Relaxed structures from a DFT study of Ge on Si's site at the 30° Shockley partial in Si (Fd-3m)

They can include metastable forms and reference structures, such as a clean host or a free molecule. Learned potentials proposed many of the starting structures, and made any amorphous part.

The defect in the dipole's cell (GeSi575, charge +2), relaxed in r2SCAN:
576
Lattice="20.5541 -18.8822 0.9265 19.5229 18.8822 -0.7957 0 0 15.3992" pbc="T T T"
Si 11.993 9.025 -0.317
Si 27.568 9.825 -0.266
Si 16.498 5.888 -0.153
Si 25.383 6.67 -0.177
Si 25.362 9.021 -0.187
Si 14.232 9.807 -0.203
Si 14.257 12.175 -0.181
Si 16.55 3.531 -0.085
Si 23.228 3.529 -0.072
Si 23.172 5.883 -0.127
Si 18.724 6.665 -0.125
Si 18.705 9.024 -0.141
Si 20.929 9.805 -0.139
Si 20.938 12.163 -0.109
Si 16.499 12.95 -0.119
Si 23.157 12.949 -0.138
Si 23.195 15.307 -0.067
Si 21.018 2.741 -0.047
Si 16.564 15.31 -0.038
Si 18.803 16.105 -0.019
Si 12.377 -0.41 0.14
Si 18.914 -0.398 0.082
Si 14.55 0.389 0.068
Si 21.121 0.385 0.062
Si 12.422 -2.777 0.266
Si 25.756 -2.747 0.256
Si 28.09 -6.661 0.404
Si 10.288 -6.034 0.435
Si 10.283 -3.725 0.434
Si 30.328 -3.445 0.449
Si 30.324 -5.837 0.503
Si 8.047 -6.725 0.552
Si 5.877 -2.771 0.666
Si 32.6 -2.718 0.831
Si 5.954 -0.39 0.843
Si 3.788 0.412 0.939
Si 39.553 -0.409 1.068
Si 37.361 0.396 1.125
Si 4.066 2.766 1.165
Si 6.333 3.532 1.242
Si 32.822 -0.378 1.287
Si 6.379 5.897 1.321
Si 33.117 3.607 1.439
Si 33.135 5.946 1.486
Si 8.627 6.649 1.519
Si 28.702 6.717 1.61
Si 28.688 9.056 1.631
Si 10.876 9.84 1.579
Si 9.185 -0.622 1.713
Si 10.949 2.695 1.68
Si 30.908 2.872 1.656
Si 13.135 5.879 1.68
Si 26.505 5.898 1.738
Si 15.356 9.029 1.735
Si 24.253 9.799 1.746
Si 13.173 3.516 1.762
Si 26.55 3.544 1.79
Si 19.841 5.881 1.809
Si 15.366 6.666 1.758
Si 22.059 6.662 1.798
Si 22.037 9.017 1.784
Si 17.588 9.807 1.78
Si 24.253 12.15 1.771
Si 17.606 12.168 1.81
Si 19.834 12.952 1.823
Si 28.832 -0.379 1.944
Si 24.481 0.389 1.94
Si 17.678 2.744 1.862
Si 24.351 2.745 1.852
Si 19.897 3.525 1.867
Si 19.89 15.31 1.902
Si 22.113 16.107 1.879
Si 15.595 -0.4 2.042
Si 22.274 -0.4 1.978
Si 11.245 0.37 2.038
Si 17.802 0.39 2.004
Si 17.966 -16.117 2.103
Si 20.19 -15.321 2.081
Si 20.178 -3.535 2.115
Si 15.725 -2.754 2.129
Si 22.396 -2.754 2.12
Si 20.243 -12.962 2.158
Si 15.824 -12.159 2.21
Si 22.472 -12.179 2.172
Si 15.824 -9.809 2.235
Si 22.49 -9.818 2.201
Si 18.04 -9.028 2.197
Si 24.722 -9.04 2.247
Si 18.018 -6.673 2.183
Si 24.711 -6.677 2.224
Si 13.571 -5.906 2.244
Si 20.236 -5.892 2.173
Si 13.526 -3.552 2.193
Si 26.904 -3.527 2.22
Si 26.942 -5.891 2.302
Si 9.169 -2.881 2.325
Si 29.127 -2.705 2.304
Si 30.892 0.613 2.268
Si 29.202 -9.851 2.402
Si 11.389 -9.065 2.35
Si 11.375 -6.727 2.371
Si 31.45 -6.66 2.462
Si 6.942 -5.955 2.495
Si 6.961 -3.616 2.542
Si 33.699 -5.907 2.66
Si 33.745 -3.542 2.74
Si 7.257 0.369 2.694
Si 36.012 -2.776 2.816
Si 2.718 -0.406 2.857
Si 0.526 0.399 2.913
Si 36.29 -0.422 3.042
Si 34.124 0.38 3.138
Si 7.478 2.708 3.151
Si 34.2 2.761 3.316
Si 32.03 6.716 3.429
Si 9.748 3.435 3.536
Si 29.795 3.715 3.547
Si 9.753 5.826 3.477
Si 29.789 6.024 3.547
Si 11.992 9.03 3.531
Si 11.987 6.649 3.578
Si 14.23 9.812 3.649
Si 27.582 9.811 3.583
Si 14.316 2.736 3.728
Si 27.655 2.768 3.716
Si 16.493 5.884 3.698
Si 23.182 5.883 3.721
Si 18.719 6.663 3.725
Si 25.393 6.675 3.67
Si 18.705 9.023 3.708
Si 25.368 9.026 3.662
Si 20.929 9.806 3.711
Si 14.251 12.182 3.674
Si 20.944 12.165 3.738
Si 16.493 12.952 3.737
Si 23.166 12.951 3.71
Si 27.699 0.4 3.841
Si 21.026 2.742 3.801
Si 16.543 3.525 3.767
Si 23.236 3.527 3.775
Si 16.548 15.313 3.82
Si 23.218 15.31 3.777
Si 18.787 16.105 3.836
Si 18.955 -0.395 3.92
Si 25.526 -0.4 3.913
Si 14.438 0.385 3.949
Si 21.161 0.387 3.899
Si 21.278 -16.115 4.002
Si 16.883 -15.317 4.049
Si 23.518 -15.321 4.022
Si 19.056 -2.751 4.029
Si 12.225 -0.428 4.047
Si 16.92 -12.959 4.119
Si 23.579 -12.961 4.1
Si 19.139 -12.174 4.09
Si 19.149 -9.815 4.12
Si 21.372 -9.035 4.123
Si 21.353 -6.676 4.107
Si 16.904 -5.893 4.109
Si 23.579 -5.899 4.134
Si 16.847 -3.539 4.054
Si 23.526 -3.541 4.067
Si 12.415 -2.773 4.123
Si 25.747 -2.748 4.107
Si 25.82 -12.186 4.163
Si 12.509 -9.834 4.248
Si 25.846 -9.819 4.185
Si 14.715 -9.03 4.169
Si 14.693 -6.68 4.158
Si 28.086 -9.04 4.301
Si 28.094 -6.66 4.252
Si 10.245 -5.914 4.291
Si 30.332 -5.842 4.349
Si 10.223 -3.553 4.298
Si 30.345 -3.454 4.287
Si 8.045 -6.725 4.404
Si 5.92 -2.79 4.508
Si 6.134 -0.428 4.631
Si 32.629 -2.737 4.661
Si 3.925 0.394 4.743
Si 30.936 0.609 4.724
Si 32.986 -0.408 5.035
Si 39.493 -0.409 4.957
Si 37.297 0.395 5.027
Si 4.086 2.757 5.005
Si 6.347 3.522 5.075
Si 6.387 5.89 5.162
Si 33.134 3.61 5.259
Si 33.142 5.948 5.331
Si 30.934 2.861 5.378
Si 8.632 6.647 5.364
Si 10.875 9.841 5.43
Si 10.921 2.682 5.544
Si 13.126 5.868 5.532
Si 28.699 6.721 5.509
Si 28.688 9.058 5.505
Si 13.158 3.501 5.615
Si 26.543 3.548 5.638
Si 26.5 5.9 5.593
Si 15.359 6.659 5.608
Si 22.061 6.662 5.644
Si 15.354 9.023 5.583
Si 22.036 9.017 5.632
Si 17.587 9.802 5.629
Si 24.252 9.797 5.596
Si 24.249 12.147 5.625
Si 28.987 -0.36 5.694
Si 17.683 2.745 5.708
Si 24.345 2.745 5.71
Si 19.9 3.526 5.714
Si 19.843 5.882 5.656
Si 17.609 12.163 5.656
Si 19.838 12.95 5.67
Si 19.898 15.309 5.742
Si 22.124 16.108 5.717
Si 15.631 -0.4 5.847
Si 17.828 0.392 5.825
Si 24.445 0.39 5.833
Si 20.182 -15.32 5.938
Si 22.247 -0.402 5.855
Si 17.955 -16.118 5.963
Si 20.239 -12.96 6.011
Si 22.468 -12.174 6.024
Si 18.041 -9.027 6.049
Si 18.015 -6.673 6.037
Si 20.233 -5.893 6.025
Si 13.532 -3.555 6.041
Si 20.175 -3.536 5.966
Si 15.731 -2.755 5.971
Si 22.391 -2.756 5.971
Si 11.09 0.351 5.986
Si 15.828 -12.156 6.056
Si 15.825 -9.806 6.085
Si 22.49 -9.813 6.052
Si 24.724 -9.034 6.098
Si 24.718 -6.67 6.073
Si 13.576 -5.909 6.087
Si 26.952 -5.88 6.148
Si 26.919 -3.512 6.064
Si 29.156 -2.693 6.132
Si 11.389 -9.067 6.176
Si 11.378 -6.73 6.172
Si 29.203 -9.853 6.251
Si 31.445 -6.659 6.316
Si 9.144 -2.871 6.303
Si 6.935 -5.958 6.35
Si 6.943 -3.62 6.422
Si 33.69 -5.901 6.52
Si 33.731 -3.532 6.607
Si 7.091 0.398 6.646
Si 35.993 -2.767 6.676
Si 2.781 -0.405 6.653
Si 0.586 0.399 6.723
Si 36.153 -0.404 6.938
Si 9.142 -0.619 6.957
Si 33.944 0.418 7.05
Si 7.449 2.726 7.021
Si 34.159 2.78 7.173
Si 9.746 5.83 7.331
Si 32.032 6.715 7.276
Si 9.732 3.443 7.392
Si 29.854 3.543 7.383
Si 29.832 5.904 7.39
Si 11.984 6.646 7.428
Si 11.993 9.024 7.378
Si 27.568 9.825 7.434
Si 16.498 5.888 7.547
Si 25.383 6.67 7.523
Si 25.362 9.02 7.513
Si 14.232 9.807 7.496
Si 14.257 12.175 7.518
Si 27.849 0.423 7.629
Si 14.329 2.737 7.574
Si 27.661 2.767 7.556
Si 16.55 3.53 7.614
Si 23.228 3.529 7.627
Si 23.172 5.883 7.573
Si 18.724 6.665 7.574
Si 18.705 9.024 7.558
Si 20.929 9.805 7.561
Si 20.938 12.163 7.59
Si 16.499 12.95 7.58
Si 23.157 12.949 7.562
Si 23.195 15.307 7.632
Si 25.637 -0.396 7.73
Si 21.019 2.741 7.652
Si 16.565 15.31 7.657
Si 18.803 16.105 7.678
Si 21.292 -16.115 7.844
Si 12.377 -0.41 7.84
Si 18.914 -0.397 7.782
Si 14.55 0.389 7.768
Si 21.121 0.385 7.761
Si 16.861 -15.32 7.903
Si 23.53 -15.323 7.861
Si 23.585 -12.963 7.944
Si 19.133 -12.176 7.942
Si 16.84 -3.537 7.906
Si 23.53 -3.536 7.912
Si 19.05 -2.752 7.88
Si 25.755 -2.747 7.949
Si 16.911 -12.961 7.971
Si 25.826 -12.193 8.007
Si 19.149 -9.816 7.97
Si 25.848 -9.823 8.032
Si 14.709 -9.034 8.019
Si 21.373 -9.034 7.973
Si 14.683 -6.683 8.011
Si 21.358 -6.674 7.956
Si 16.895 -5.893 7.96
Si 23.584 -5.895 7.982
Si 12.422 -2.777 7.965
Si 12.495 -9.82 8.098
Si 28.086 -9.041 8.149
Si 28.09 -6.661 8.102
Si 10.288 -6.034 8.135
Si 10.283 -3.725 8.134
Si 30.33 -3.446 8.136
Si 30.324 -5.838 8.204
Si 8.047 -6.725 8.252
Si 5.877 -2.771 8.366
Si 32.599 -2.718 8.532
Si 5.954 -0.39 8.543
Si 3.788 0.412 8.639
Si 39.553 -0.409 8.767
Si 37.361 0.396 8.823
Si 4.066 2.765 8.865
Si 6.333 3.532 8.941
Si 32.821 -0.378 8.987
Si 6.379 5.896 9.02
Si 33.116 3.607 9.138
Si 33.135 5.946 9.185
Si 8.627 6.648 9.218
Si 28.703 6.717 9.31
Si 28.688 9.055 9.331
Si 10.878 9.834 9.275
Si 9.185 -0.623 9.413
Si 10.949 2.695 9.379
Si 30.908 2.871 9.356
Si 13.135 5.879 9.379
Si 26.506 5.896 9.437
Si 15.355 9.029 9.434
Si 24.253 9.799 9.446
Si 13.173 3.516 9.461
Si 26.551 3.542 9.488
Si 19.841 5.881 9.508
Si 15.366 6.666 9.457
Si 22.059 6.662 9.498
Si 22.037 9.017 9.484
Si 17.587 9.807 9.48
Si 24.253 12.149 9.471
Si 17.606 12.169 9.509
Si 19.834 12.952 9.523
Si 28.828 -0.371 9.637
Si 24.482 0.389 9.639
Si 17.678 2.744 9.562
Si 24.351 2.744 9.552
Si 19.897 3.524 9.567
Si 19.889 15.311 9.6
Si 22.112 16.107 9.578
Si 15.595 -0.4 9.742
Si 22.275 -0.4 9.677
Si 11.245 0.37 9.737
Si 17.802 0.39 9.704
Si 17.966 -16.117 9.802
Si 20.19 -15.321 9.78
Si 20.179 -3.535 9.814
Si 15.726 -2.754 9.829
Si 22.398 -2.755 9.819
Si 20.243 -12.962 9.857
Si 15.824 -12.159 9.91
Si 22.472 -12.179 9.871
Si 15.824 -9.809 9.934
Si 22.49 -9.818 9.901
Si 18.041 -9.028 9.897
Si 24.722 -9.041 9.946
Si 18.018 -6.673 9.883
Si 24.711 -6.678 9.924
Si 13.571 -5.906 9.944
Si 20.236 -5.892 9.872
Si 13.526 -3.552 9.893
Si 26.895 -3.529 9.914
Si 26.943 -5.892 10.001
Si 9.169 -2.881 10.025
Si 29.109 -2.695 9.968
Si 30.892 0.612 9.968
Si 29.202 -9.853 10.102
Si 11.389 -9.066 10.05
Si 11.375 -6.727 10.071
Si 31.453 -6.669 10.157
Si 6.942 -5.955 10.195
Si 6.961 -3.616 10.242
Si 33.7 -5.908 10.361
Si 33.754 -3.542 10.436
Si 7.257 0.369 10.393
Si 36.019 -2.776 10.512
Si 2.718 -0.406 10.556
Si 0.525 0.399 10.613
Si 36.291 -0.422 10.74
Si 34.126 0.385 10.835
Si 7.478 2.708 10.85
Si 34.202 2.764 11.014
Si 32.03 6.715 11.129
Si 9.748 3.435 11.236
Si 29.795 3.714 11.247
Si 9.753 5.825 11.177
Si 29.789 6.023 11.247
Si 11.992 9.028 11.231
Si 11.988 6.648 11.277
Si 14.23 9.811 11.348
Si 27.582 9.81 11.283
Si 14.316 2.736 11.427
Si 27.655 2.768 11.416
Si 16.492 5.884 11.398
Si 23.182 5.882 11.42
Si 18.719 6.663 11.425
Si 25.394 6.673 11.369
Si 18.704 9.023 11.407
Si 25.368 9.024 11.361
Si 20.928 9.806 11.41
Si 14.252 12.181 11.374
Si 20.944 12.165 11.438
Si 16.493 12.952 11.436
Si 23.166 12.951 11.41
Si 27.7 0.4 11.541
Si 21.027 2.742 11.5
Si 16.543 3.525 11.466
Si 23.236 3.526 11.475
Si 16.549 15.313 11.519
Si 23.217 15.31 11.477
Si 18.787 16.105 11.536
Si 18.956 -0.396 11.619
Si 25.526 -0.4 11.613
Si 14.438 0.386 11.649
Si 21.162 0.387 11.599
Si 21.277 -16.116 11.701
Si 16.884 -15.316 11.748
Si 23.518 -15.322 11.721
Si 19.058 -2.751 11.728
Si 12.225 -0.428 11.746
Si 16.921 -12.958 11.818
Si 23.578 -12.962 11.8
Si 19.14 -12.173 11.79
Si 19.149 -9.815 11.819
Si 21.373 -9.034 11.822
Si 21.354 -6.676 11.806
Si 16.905 -5.893 11.808
Si 23.58 -5.899 11.834
Si 16.849 -3.539 11.754
Si 23.527 -3.541 11.766
Si 12.415 -2.774 11.823
Si 25.748 -2.747 11.807
Si 25.819 -12.189 11.862
Si 12.509 -9.835 11.947
Si 25.844 -9.822 11.885
Si 14.715 -9.03 11.868
Si 14.693 -6.68 11.858
Si 28.083 -9.046 12
Si 28.089 -6.669 11.952
Si 10.245 -5.914 11.991
Si 30.332 -5.88 12.049
Si 10.223 -3.553 11.998
Ge 30.349 -3.455 11.979
Si 8.045 -6.725 12.104
Si 5.919 -2.79 12.207
Si 6.134 -0.428 12.331
Si 32.666 -2.726 12.363
Si 3.925 0.393 12.442
Si 30.937 0.606 12.424
Si 32.995 -0.399 12.736
Si 39.493 -0.409 12.657
Si 37.298 0.395 12.726
Si 4.085 2.757 12.705
Si 6.347 3.521 12.775
Si 6.387 5.889 12.861
Si 33.135 3.61 12.959
Si 33.142 5.948 13.031
Si 30.934 2.859 13.078
Si 8.632 6.646 13.064
Si 10.876 9.835 13.132
Si 10.921 2.682 13.244
Si 13.125 5.869 13.232
Si 28.699 6.721 13.208
Si 28.688 9.058 13.204
Si 13.157 3.501 13.316
Si 26.544 3.546 13.34
Si 26.5 5.899 13.294
Si 15.359 6.659 13.307
Si 22.061 6.662 13.343
Si 15.354 9.023 13.283
Si 22.036 9.017 13.332
Si 17.587 9.802 13.329
Si 24.252 9.797 13.295
Si 24.249 12.147 13.325
Si 28.985 -0.356 13.399
Si 17.683 2.745 13.408
Si 24.346 2.745 13.41
Si 19.9 3.526 13.414
Si 19.843 5.882 13.355
Si 17.609 12.164 13.356
Si 19.838 12.95 13.37
Si 19.897 15.309 13.443
Si 22.123 16.108 13.418
Si 15.631 -0.4 13.547
Si 17.828 0.391 13.525
Si 24.446 0.39 13.534
Si 20.182 -15.32 13.637
Si 22.248 -0.402 13.556
Si 17.956 -16.118 13.662
Si 20.239 -12.96 13.71
Si 22.468 -12.175 13.724
Si 18.041 -9.027 13.749
Si 18.016 -6.672 13.737
Si 20.234 -5.893 13.725
Si 13.532 -3.556 13.741
Si 20.176 -3.536 13.666
Si 15.731 -2.755 13.67
Si 22.393 -2.756 13.672
Si 11.089 0.351 13.686
Si 15.828 -12.156 13.755
Si 15.825 -9.806 13.785
Si 22.49 -9.813 13.751
Si 24.724 -9.034 13.798
Si 24.718 -6.67 13.773
Si 13.576 -5.909 13.786
Si 26.953 -5.88 13.849
Si 26.914 -3.512 13.769
Si 11.389 -9.068 13.876
Si 11.378 -6.73 13.872
Si 29.141 -2.68 13.859
Si 29.202 -9.855 13.951
Si 31.447 -6.667 14.02
Si 6.935 -5.958 14.05
Si 9.144 -2.871 14.002
Si 6.943 -3.62 14.122
Si 33.691 -5.903 14.219
Si 33.739 -3.534 14.312
Si 7.091 0.398 14.346
Si 35.998 -2.768 14.379
Si 2.781 -0.405 14.353
Si 0.585 0.399 14.423
Si 36.155 -0.403 14.638
Si 9.141 -0.619 14.656
Si 7.449 2.726 14.721
Si 33.948 0.422 14.752
Si 34.161 2.783 14.874
Si 9.745 5.83 15.031
Si 32.032 6.715 14.976
Si 9.732 3.443 15.092
Si 29.854 3.543 15.083
Si 29.832 5.904 15.089
Si 11.984 6.647 15.129
Si 27.85 0.422 15.337
Si 14.329 2.737 15.273
Si 27.661 2.767 15.26
Si 25.638 -0.396 15.432
Si 21.291 -16.115 15.544
Si 16.862 -15.319 15.603
Si 23.53 -15.323 15.561
Si 23.585 -12.963 15.644
Si 19.134 -12.175 15.642
Si 16.84 -3.537 15.605
Si 23.531 -3.535 15.616
Si 19.05 -2.752 15.58
Si 16.912 -12.96 15.67
Si 25.826 -12.193 15.707
Si 19.149 -9.816 15.67
Si 25.848 -9.823 15.732
Si 14.709 -9.034 15.719
Si 21.373 -9.034 15.673
Si 14.683 -6.683 15.711
Si 21.358 -6.674 15.655
Si 16.895 -5.893 15.66
Si 23.584 -5.895 15.682
Si 12.495 -9.82 15.797
Si 28.086 -9.041 15.849
